Relaxed structures from a DFT study of Mo(H2O)N adsorbed on Mo/N-terminated β-Mo2N(001)

They can include metastable forms and reference structures, such as a clean host or a free molecule. Learned potentials proposed many of the starting structures, and made any amorphous part.

A slab (H2Mo73N37O), relaxed in rev-vdW-DF2 with the first 72 atoms held:
113
Lattice="12.0037 0 0 -3.0009 9.0027 0 0 0 27.5" pbc="T T F"
Mo 1.511 1.5 6
Mo 7.512 1.5 6
Mo -1.49 4.501 6
Mo 4.511 4.501 6
Mo 1.51 7.502 6
Mo 7.512 7.502 6
N 0.01 0 6.094
N 6.012 0 6.094
N 3.011 3.001 6.094
N 9.013 3.001 6.094
N 0.01 6.002 6.094
N 6.012 6.002 6.094
Mo 4.511 1.5 6.189
Mo 10.513 1.5 6.189
Mo 1.511 4.501 6.189
Mo 7.512 4.501 6.189
Mo -1.49 7.502 6.189
Mo 4.511 7.502 6.189
Mo 3.011 0 7.997
Mo 9.013 0 7.997
Mo 0.01 3.001 7.997
Mo 6.012 3.001 7.997
Mo 3.011 6.002 7.997
Mo 9.013 6.002 7.997
N 1.511 1.5 8.091
N 7.512 1.5 8.091
N -1.49 4.501 8.091
N 4.511 4.501 8.091
N 1.51 7.502 8.091
N 7.512 7.502 8.091
Mo 0.01 0 8.185
Mo 6.012 0 8.185
Mo 3.011 3.001 8.185
Mo 9.013 3.001 8.185
Mo 0.01 6.002 8.185
Mo 6.012 6.002 8.185
Mo 4.511 1.5 9.993
Mo 10.513 1.5 9.993
Mo 1.511 4.501 9.993
Mo 7.512 4.501 9.993
Mo -1.49 7.502 9.993
Mo 4.511 7.502 9.993
N 3.011 0 10.088
N 9.013 0 10.088
N 0.01 3.001 10.088
N 6.012 3.001 10.088
N 3.011 6.002 10.088
N 9.013 6.002 10.088
Mo 1.511 1.5 10.182
Mo 7.512 1.5 10.182
Mo -1.49 4.501 10.182
Mo 4.511 4.501 10.182
Mo 1.51 7.502 10.182
Mo 7.512 7.502 10.182
Mo 0.01 0 11.99
Mo 6.012 0 11.99
Mo 3.011 3.001 11.99
Mo 9.013 3.001 11.99
Mo 0.01 6.002 11.99
Mo 6.012 6.002 11.99
N 4.511 1.5 12.084
N 10.513 1.5 12.084
N 1.511 4.501 12.084
N 7.512 4.501 12.084
N -1.49 7.502 12.084
N 4.511 7.502 12.084
Mo 3.011 0 12.178
Mo 9.013 0 12.178
Mo 0.01 3.001 12.178
Mo 6.012 3.001 12.178
Mo 3.011 6.002 12.178
Mo 9.013 6.002 12.178
N 9.028 3.008 14.038
N -2.969 8.973 14.043
N 6.006 0.016 14.05
Mo 7.503 1.538 14.139
N 3.002 2.999 14.057
Mo 4.49 4.572 14.142
N 0.019 5.997 14.066
N 6.005 6.005 14.066
Mo 7.52 7.479 14.102
Mo 4.439 1.423 14.22
Mo 1.507 1.492 14.162
Mo 10.53 1.458 14.228
Mo 7.554 4.513 14.23
Mo 10.476 4.528 14.174
Mo 1.5 7.524 14.161
Mo 1.536 4.513 14.263
Mo -1.445 7.527 14.256
Mo 4.511 7.497 14.254
Mo 0.051 0.047 16.04
Mo 9.007 0.044 15.969
Mo 0.029 2.996 15.987
Mo 3.038 2.983 16.049
Mo 5.928 2.976 16.002
Mo 2.999 6.008 16
Mo 0.001 8.995 15.996
Mo 3.023 8.964 16.045
Mo 9.199 2.977 16.099
Mo 6.112 5.883 16.139
Mo 8.887 5.944 16.13
Mo 0.03 5.999 16.06
N 7.501 7.626 16.169
N 1.541 1.516 16.348
N 7.5 1.492 16.261
N -1.399 4.53 16.347
N 4.433 4.544 16.314
N 1.497 7.522 16.346
Mo 7.471 3.722 17.734
N 7.507 5.55 17.667
H 6.536 1.795 19.277
H 8.094 1.756 19.431
O 7.317 2.352 19.483

A slab (H2Mo73N37O), relaxed in rev-vdW-DF2 with the first 72 atoms held:
113
Lattice="12.0037 0 0 -3.0009 9.0027 0 0 0 27.5" pbc="T T F"
Mo 1.511 1.5 6
Mo 7.512 1.5 6
Mo -1.49 4.501 6
Mo 4.511 4.501 6
Mo 1.51 7.502 6
Mo 7.512 7.502 6
N 0.01 0 6.094
N 6.012 0 6.094
N 3.011 3.001 6.094
N 9.013 3.001 6.094
N 0.01 6.002 6.094
N 6.012 6.002 6.094
Mo 4.511 1.5 6.189
Mo 10.513 1.5 6.189
Mo 1.511 4.501 6.189
Mo 7.512 4.501 6.189
Mo -1.49 7.502 6.189
Mo 4.511 7.502 6.189
Mo 3.011 0 7.997
Mo 9.013 0 7.997
Mo 0.01 3.001 7.997
Mo 6.012 3.001 7.997
Mo 3.011 6.002 7.997
Mo 9.013 6.002 7.997
N 1.511 1.5 8.091
N 7.512 1.5 8.091
N -1.49 4.501 8.091
N 4.511 4.501 8.091
N 1.51 7.502 8.091
N 7.512 7.502 8.091
Mo 0.01 0 8.185
Mo 6.012 0 8.185
Mo 3.011 3.001 8.185
Mo 9.013 3.001 8.185
Mo 0.01 6.002 8.185
Mo 6.012 6.002 8.185
Mo 4.511 1.5 9.993
Mo 10.513 1.5 9.993
Mo 1.511 4.501 9.993
Mo 7.512 4.501 9.993
Mo -1.49 7.502 9.993
Mo 4.511 7.502 9.993
N 3.011 0 10.088
N 9.013 0 10.088
N 0.01 3.001 10.088
N 6.012 3.001 10.088
N 3.011 6.002 10.088
N 9.013 6.002 10.088
Mo 1.511 1.5 10.182
Mo 7.512 1.5 10.182
Mo -1.49 4.501 10.182
Mo 4.511 4.501 10.182
Mo 1.51 7.502 10.182
Mo 7.512 7.502 10.182
Mo 0.01 0 11.99
Mo 6.012 0 11.99
Mo 3.011 3.001 11.99
Mo 9.013 3.001 11.99
Mo 0.01 6.002 11.99
Mo 6.012 6.002 11.99
N 4.511 1.5 12.084
N 10.513 1.5 12.084
N 1.511 4.501 12.084
N 7.512 4.501 12.084
N -1.49 7.502 12.084
N 4.511 7.502 12.084
Mo 3.011 0 12.178
Mo 9.013 0 12.178
Mo 0.01 3.001 12.178
Mo 6.012 3.001 12.178
Mo 3.011 6.002 12.178
Mo 9.013 6.002 12.178
N 3.017 3.017 14.033
N 9.003 3.001 14.047
N 0.012 0.009 14.052
Mo 1.526 1.509 14.139
Mo 7.501 1.503 14.104
N -0.012 6.013 14.054
N 6.02 5.997 14.064
Mo 1.555 7.506 14.139
N 3.014 8.997 14.07
Mo 4.524 1.54 14.229
Mo 1.479 4.529 14.231
Mo 4.549 4.454 14.17
Mo 10.505 4.491 14.162
Mo -1.571 7.442 14.225
Mo 7.536 7.488 14.161
Mo 10.508 1.5 14.257
Mo 7.544 4.533 14.257
Mo 4.503 7.502 14.258
Mo 0.022 3.002 15.991
Mo 9.065 3.046 16.046
Mo -0.004 6.008 16.044
Mo 3.005 6.021 15.998
Mo 9.011 5.998 15.991
Mo -0.022 8.954 16.017
Mo 6.039 8.977 15.971
Mo 11.964 0.002 16.052
Mo 5.89 0.092 16.145
Mo 5.959 2.864 16.132
Mo 3.02 3.153 16.095
Mo 5.988 6.025 16.056
N 7.65 1.476 16.171
N 1.457 1.515 16.255
N -1.472 4.53 16.346
N 1.52 7.436 16.311
N 4.549 4.57 16.354
N 7.527 7.471 16.35
N 5.577 1.475 17.667
Mo 3.745 1.454 17.767
H 1.769 0.515 19.226
H 1.747 2.065 19.435
O 2.331 1.279 19.482

A slab (H2Mo73N37O), relaxed in rev-vdW-DF2 with the first 72 atoms held:
113
Lattice="12.0037 0 0 -3.0009 9.0027 0 0 0 27.5" pbc="T T F"
Mo 1.511 1.5 6
Mo 7.512 1.5 6
Mo -1.49 4.501 6
Mo 4.511 4.501 6
Mo 1.51 7.502 6
Mo 7.512 7.502 6
N 0.01 0 6.094
N 6.012 0 6.094
N 3.011 3.001 6.094
N 9.013 3.001 6.094
N 0.01 6.002 6.094
N 6.012 6.002 6.094
Mo 4.511 1.5 6.189
Mo 10.513 1.5 6.189
Mo 1.511 4.501 6.189
Mo 7.512 4.501 6.189
Mo -1.49 7.502 6.189
Mo 4.511 7.502 6.189
Mo 3.011 0 7.997
Mo 9.013 0 7.997
Mo 0.01 3.001 7.997
Mo 6.012 3.001 7.997
Mo 3.011 6.002 7.997
Mo 9.013 6.002 7.997
N 1.511 1.5 8.091
N 7.512 1.5 8.091
N -1.49 4.501 8.091
N 4.511 4.501 8.091
N 1.51 7.502 8.091
N 7.512 7.502 8.091
Mo 0.01 0 8.185
Mo 6.012 0 8.185
Mo 3.011 3.001 8.185
Mo 9.013 3.001 8.185
Mo 0.01 6.002 8.185
Mo 6.012 6.002 8.185
Mo 4.511 1.5 9.993
Mo 10.513 1.5 9.993
Mo 1.511 4.501 9.993
Mo 7.512 4.501 9.993
Mo -1.49 7.502 9.993
Mo 4.511 7.502 9.993
N 3.011 0 10.088
N 9.013 0 10.088
N 0.01 3.001 10.088
N 6.012 3.001 10.088
N 3.011 6.002 10.088
N 9.013 6.002 10.088
Mo 1.511 1.5 10.182
Mo 7.512 1.5 10.182
Mo -1.49 4.501 10.182
Mo 4.511 4.501 10.182
Mo 1.51 7.502 10.182
Mo 7.512 7.502 10.182
Mo 0.01 0 11.99
Mo 6.012 0 11.99
Mo 3.011 3.001 11.99
Mo 9.013 3.001 11.99
Mo 0.01 6.002 11.99
Mo 6.012 6.002 11.99
N 4.511 1.5 12.084
N 10.513 1.5 12.084
N 1.511 4.501 12.084
N 7.512 4.501 12.084
N -1.49 7.502 12.084
N 4.511 7.502 12.084
Mo 3.011 0 12.178
Mo 9.013 0 12.178
Mo 0.01 3.001 12.178
Mo 6.012 3.001 12.178
Mo 3.011 6.002 12.178
Mo 9.013 6.002 12.178
N 3.001 3.001 14.047
N 9.019 3.017 14.034
N 6.014 0.009 14.052
Mo 1.498 1.503 14.106
Mo 7.528 1.509 14.139
N 0.018 5.996 14.064
N 5.99 6.013 14.054
Mo 7.557 7.506 14.139
N -2.989 8.997 14.069
Mo 10.525 1.54 14.229
Mo -1.453 4.454 14.171
Mo 4.503 4.491 14.162
Mo 7.481 4.529 14.231
Mo 4.431 7.442 14.224
Mo 1.534 7.488 14.161
Mo 4.506 1.5 14.257
Mo 1.542 4.533 14.257
Mo -1.499 7.502 14.258
Mo 3.063 3.046 16.046
Mo 6.024 3.002 15.991
Mo 3.009 5.997 15.991
Mo 5.998 6.008 16.044
Mo 9.007 6.02 15.998
Mo 0.037 8.977 15.971
Mo 5.98 8.953 16.015
Mo 5.963 0.002 16.052
Mo 11.893 0.093 16.145
Mo -0.042 2.865 16.132
Mo 9.021 3.154 16.095
Mo -0.014 6.025 16.056
N 1.649 1.477 16.172
N 7.459 1.516 16.255
N 4.529 4.53 16.346
N 7.523 7.436 16.311
N 1.525 7.471 16.35
N -1.452 4.57 16.354
N -0.425 1.476 17.667
Mo 9.748 1.451 17.766
H 7.8 0.467 19.222
H 7.737 2.015 19.444
O 8.342 1.244 19.484

A slab (H2Mo73N37O), relaxed in rev-vdW-DF2 with the first 72 atoms held:
113
Lattice="12.0037 0 0 -3.0009 9.0027 0 0 0 27.5" pbc="T T F"
Mo 1.511 1.5 6
Mo 7.512 1.5 6
Mo -1.49 4.501 6
Mo 4.511 4.501 6
Mo 1.51 7.502 6
Mo 7.512 7.502 6
N 0.01 0 6.094
N 6.012 0 6.094
N 3.011 3.001 6.094
N 9.013 3.001 6.094
N 0.01 6.002 6.094
N 6.012 6.002 6.094
Mo 4.511 1.5 6.189
Mo 10.513 1.5 6.189
Mo 1.511 4.501 6.189
Mo 7.512 4.501 6.189
Mo -1.49 7.502 6.189
Mo 4.511 7.502 6.189
Mo 3.011 0 7.997
Mo 9.013 0 7.997
Mo 0.01 3.001 7.997
Mo 6.012 3.001 7.997
Mo 3.011 6.002 7.997
Mo 9.013 6.002 7.997
N 1.511 1.5 8.091
N 7.512 1.5 8.091
N -1.49 4.501 8.091
N 4.511 4.501 8.091
N 1.51 7.502 8.091
N 7.512 7.502 8.091
Mo 0.01 0 8.185
Mo 6.012 0 8.185
Mo 3.011 3.001 8.185
Mo 9.013 3.001 8.185
Mo 0.01 6.002 8.185
Mo 6.012 6.002 8.185
Mo 4.511 1.5 9.993
Mo 10.513 1.5 9.993
Mo 1.511 4.501 9.993
Mo 7.512 4.501 9.993
Mo -1.49 7.502 9.993
Mo 4.511 7.502 9.993
N 3.011 0 10.088
N 9.013 0 10.088
N 0.01 3.001 10.088
N 6.012 3.001 10.088
N 3.011 6.002 10.088
N 9.013 6.002 10.088
Mo 1.511 1.5 10.182
Mo 7.512 1.5 10.182
Mo -1.49 4.501 10.182
Mo 4.511 4.501 10.182
Mo 1.51 7.502 10.182
Mo 7.512 7.502 10.182
Mo 0.01 0 11.99
Mo 6.012 0 11.99
Mo 3.011 3.001 11.99
Mo 9.013 3.001 11.99
Mo 0.01 6.002 11.99
Mo 6.012 6.002 11.99
N 4.511 1.5 12.084
N 10.513 1.5 12.084
N 1.511 4.501 12.084
N 7.512 4.501 12.084
N -1.49 7.502 12.084
N 4.511 7.502 12.084
Mo 3.011 0 12.178
Mo 9.013 0 12.178
Mo 0.01 3.001 12.178
Mo 6.012 3.001 12.178
Mo 3.011 6.002 12.178
Mo 9.013 6.002 12.178
N 8.991 3.031 14.043
N 8.998 8.996 14.038
N 6.021 0.002 14.057
Mo 1.519 1.463 14.139
N 3.017 2.985 14.05
Mo -1.497 4.525 14.102
N 0.017 5.999 14.067
N 6.003 6.007 14.066
Mo 1.532 7.432 14.142
Mo 7.516 1.509 14.162
Mo 10.497 1.544 14.228
Mo 4.584 1.579 14.22
Mo 4.522 4.48 14.161
Mo -1.533 7.491 14.23
Mo 7.55 7.476 14.174
Mo 1.511 4.507 14.254
Mo 7.467 4.477 14.256
Mo 4.486 7.49 14.263
Mo 3.095 0.025 16.001
Mo 5.985 0.018 16.049
Mo 8.994 0.005 15.987
Mo 0.016 2.957 15.969
Mo 2.999 3.04 16.045
Mo 6.021 3.009 15.996
Mo 8.971 2.955 16.04
Mo 3.023 5.996 16
Mo 11.828 0.024 16.099
Mo 5.991 6.005 16.06
Mo -0.091 6.121 16.138
Mo 9.138 6.061 16.13
N 10.525 4.378 16.17
N 1.523 1.508 16.261
N 7.482 1.486 16.348
N 4.525 4.482 16.346
N 1.589 7.46 16.313
N 7.421 7.474 16.347
N -1.486 6.455 17.667
Mo -1.448 8.284 17.734
H 2.505 1.205 19.27
H 0.948 1.258 19.431
O 1.719 0.655 19.48

A slab (H2Mo73N37O), relaxed in rev-vdW-DF2 with the first 72 atoms held:
113
Lattice="12.0037 0 0 -3.0009 9.0027 0 0 0 27.5" pbc="T T F"
Mo 1.511 1.5 6
Mo 7.512 1.5 6
Mo -1.49 4.501 6
Mo 4.511 4.501 6
Mo 1.51 7.502 6
Mo 7.512 7.502 6
N 0.01 0 6.094
N 6.012 0 6.094
N 3.011 3.001 6.094
N 9.013 3.001 6.094
N 0.01 6.002 6.094
N 6.012 6.002 6.094
Mo 4.511 1.5 6.189
Mo 10.513 1.5 6.189
Mo 1.511 4.501 6.189
Mo 7.512 4.501 6.189
Mo -1.49 7.502 6.189
Mo 4.511 7.502 6.189
Mo 3.011 0 7.997
Mo 9.013 0 7.997
Mo 0.01 3.001 7.997
Mo 6.012 3.001 7.997
Mo 3.011 6.002 7.997
Mo 9.013 6.002 7.997
N 1.511 1.5 8.091
N 7.512 1.5 8.091
N -1.49 4.501 8.091
N 4.511 4.501 8.091
N 1.51 7.502 8.091
N 7.512 7.502 8.091
Mo 0.01 0 8.185
Mo 6.012 0 8.185
Mo 3.011 3.001 8.185
Mo 9.013 3.001 8.185
Mo 0.01 6.002 8.185
Mo 6.012 6.002 8.185
Mo 4.511 1.5 9.993
Mo 10.513 1.5 9.993
Mo 1.511 4.501 9.993
Mo 7.512 4.501 9.993
Mo -1.49 7.502 9.993
Mo 4.511 7.502 9.993
N 3.011 0 10.088
N 9.013 0 10.088
N 0.01 3.001 10.088
N 6.012 3.001 10.088
N 3.011 6.002 10.088
N 9.013 6.002 10.088
Mo 1.511 1.5 10.182
Mo 7.512 1.5 10.182
Mo -1.49 4.501 10.182
Mo 4.511 4.501 10.182
Mo 1.51 7.502 10.182
Mo 7.512 7.502 10.182
Mo 0.01 0 11.99
Mo 6.012 0 11.99
Mo 3.011 3.001 11.99
Mo 9.013 3.001 11.99
Mo 0.01 6.002 11.99
Mo 6.012 6.002 11.99
N 4.511 1.5 12.084
N 10.513 1.5 12.084
N 1.511 4.501 12.084
N 7.512 4.501 12.084
N -1.49 7.502 12.084
N 4.511 7.502 12.084
Mo 3.011 0 12.178
Mo 9.013 0 12.178
Mo 0.01 3.001 12.178
Mo 6.012 3.001 12.178
Mo 3.011 6.002 12.178
Mo 9.013 6.002 12.178
N -0.002 6.022 14.048
N 3.025 8.991 14.047
N 0.012 0.003 14.052
Mo 1.511 1.526 14.13
N 2.997 3.013 14.055
N 9.02 2.995 14.062
Mo 4.49 4.494 14.145
N 6.026 5.987 14.055
Mo 1.533 7.508 14.13
Mo 4.522 1.508 14.223
Mo 7.513 1.469 14.152
Mo -1.505 4.511 14.158
Mo 7.523 7.495 14.16
Mo 10.512 1.502 14.264
Mo 1.509 4.519 14.255
Mo 7.549 4.526 14.256
Mo -1.539 7.465 14.252
Mo 4.514 7.48 14.254
Mo 9.012 0.001 15.987
Mo 0.012 3.006 15.979
Mo 6.026 3.008 16.01
Mo 0.011 5.966 16.038
Mo 3.018 6.003 15.984
Mo 9.01 6.002 15.987
Mo 8.98 8.999 16.047
Mo 3.015 0.013 16.089
Mo 5.921 0.107 16.12
Mo 3.132 2.919 16.116
Mo 9.021 3.017 16.065
Mo 6.021 6.015 16.05
N 1.454 1.534 16.253
N 7.561 1.49 16.286
N -1.501 4.514 16.34
N 4.527 4.537 16.283
N 1.53 7.448 16.251
N 7.517 7.493 16.341
Mo 4.522 1.451 17.937
N 3.266 0.245 18.078
H 6.513 2.928 18.857
O 5.936 2.355 19.433
H 6.538 1.731 19.885
